Relaxed structures: Pmmn CuTe(001) on P4/mmm TiAl(110)

5 cells of CuTe(001) on 4 of TiAl(110), with [010] along [1-10]; the film is strained by +1.7% and −0.4% in the plane and −1.2% along its normal. The learned potential PET-MAD placed the film on the substrate, for up to three pairs of terminations. DFT then relaxed up to 6 Å on each side of the interface, with the rest of the substrate held and the rest of the film rigid, and the same atoms of each slab alone.

The interface (24 Al, 20 Cu, 20 Te and 24 Ti atoms), relaxed in r2SCAN+rVV10:
88
Lattice="3.9686 0 0 0 16.2452 0 0 0 35.84" pbc="T T F"
Ti 1.981 -0.001 6.521
Al 3.966 2.028 6.523
Ti 1.981 4.061 6.521
Al 3.966 6.089 6.523
Ti 1.981 8.122 6.521
Al 3.966 10.15 6.523
Ti 1.981 12.183 6.521
Al 3.966 14.212 6.523
Al 1.984 2.029 8.455
Ti 0.001 4.059 8.491
Al 1.984 6.09 8.455
Ti 0.001 8.121 8.491
Al 1.984 10.152 8.455
Ti 0.001 12.182 8.491
Al 1.984 14.213 8.455
Ti 0.001 16.243 8.491
Ti 1.984 0 10.459
Al 3.968 2.03 10.455
Ti 1.984 4.061 10.459
Al 3.968 6.091 10.455
Ti 1.984 8.122 10.459
Al 3.968 10.152 10.455
Ti 1.984 12.183 10.459
Al 3.968 14.213 10.455
Al 1.984 2.03 12.407
Ti 0 4.074 12.383
Ti 0 8.139 12.432
Ti 0 12.167 12.432
Ti 0 16.232 12.383
Al 1.984 6.115 12.454
Al 1.984 10.153 12.479
Al 1.984 14.191 12.454
Ti 1.985 0.024 14.311
Ti 1.985 4.037 14.31
Al 0.001 2.03 14.389
Al 0.001 6.086 14.437
Al 0.001 14.22 14.437
Ti 1.985 8.129 14.472
Al 0.001 10.153 14.487
Ti 1.985 12.178 14.472
Al 1.985 2.031 16.247
Al 1.985 5.972 16.289
Al 1.986 10.153 16.33
Al 1.985 14.335 16.29
Ti 0.001 0.046 16.382
Ti 0.001 4.016 16.382
Ti 0.001 7.892 16.646
Ti 0.001 12.416 16.646
Te 0.002 10.154 18.187
Te 1.987 0.248 18.477
Te 1.986 3.814 18.476
Te 1.988 7.318 18.811
Te 1.987 12.989 18.812
Cu 0.003 0.326 20.233
Cu 0.003 3.736 20.232
Cu 1.988 2.031 20.525
Cu 0.004 7.159 20.535
Cu 0.003 13.155 20.534
Cu 1.988 5.446 20.669
Cu 0.004 10.149 20.686
Cu 1.988 14.864 20.67
Cu 1.988 8.712 21.118
Cu 1.988 11.591 21.113
Te 0.003 2.032 22.205
Te 0.004 5.282 22.33
Te 0.003 15.027 22.332
Te 0.005 11.767 22.747
Te 0.004 8.539 22.753
Te 1.99 0.408 25.659
Te 1.99 3.657 25.659
Te 1.99 6.906 25.659
Te 1.99 10.155 25.659
Te 1.99 13.404 25.659
Cu 0.007 0.414 27.32
Cu 0.007 3.663 27.32
Cu 0.007 6.912 27.32
Cu 0.007 10.161 27.32
Cu 0.007 13.41 27.32
Cu 1.989 2.033 27.794
Cu 1.989 5.282 27.794
Cu 1.989 8.531 27.794
Cu 1.989 11.78 27.794
Cu 1.989 15.029 27.794
Te 0.003 2.03 29.466
Te 0.003 5.279 29.466
Te 0.003 8.529 29.466
Te 0.003 11.778 29.466
Te 0.003 15.027 29.466

The strained slab of Pmmn CuTe(001) alone (20 Cu and 20 Te atoms), relaxed in r2SCAN+rVV10:
40
Lattice="3.9686 0 0 0 16.2452 0 0 0 24" pbc="T T F"
Te 1.998 0.414 6.63
Te 1.998 3.661 6.635
Te 1.998 6.908 6.631
Te 1.997 10.159 6.633
Te 1.997 13.408 6.635
Cu 0.014 0.412 8.29
Cu 0.013 3.66 8.293
Cu 0.013 6.915 8.291
Cu 0.013 10.151 8.292
Cu 0.013 13.416 8.293
Cu 1.998 2.029 8.765
Cu 1.998 5.29 8.766
Cu 1.997 8.529 8.765
Cu 1.997 11.781 8.764
Cu 1.998 15.041 8.765
Te 0.014 2.04 10.417
Te 0.013 5.282 10.417
Te 0.013 8.534 10.418
Te 0.013 11.784 10.414
Te 0.013 15.032 10.418
Te 2 0.41 13.531
Te 2 3.659 13.531
Te 2 6.908 13.531
Te 2 10.157 13.531
Te 2 13.406 13.531
Cu 0.017 0.416 15.193
Cu 0.017 3.665 15.193
Cu 0.017 6.914 15.193
Cu 0.017 10.163 15.193
Cu 0.017 13.412 15.193
Cu 1.998 2.035 15.666
Cu 1.998 5.284 15.666
Cu 1.998 8.533 15.666
Cu 1.998 11.782 15.666
Cu 1.998 15.031 15.666
Te 0.013 2.033 17.339
Te 0.013 5.282 17.339
Te 0.013 8.531 17.339
Te 0.013 11.78 17.339
Te 0.013 15.029 17.339
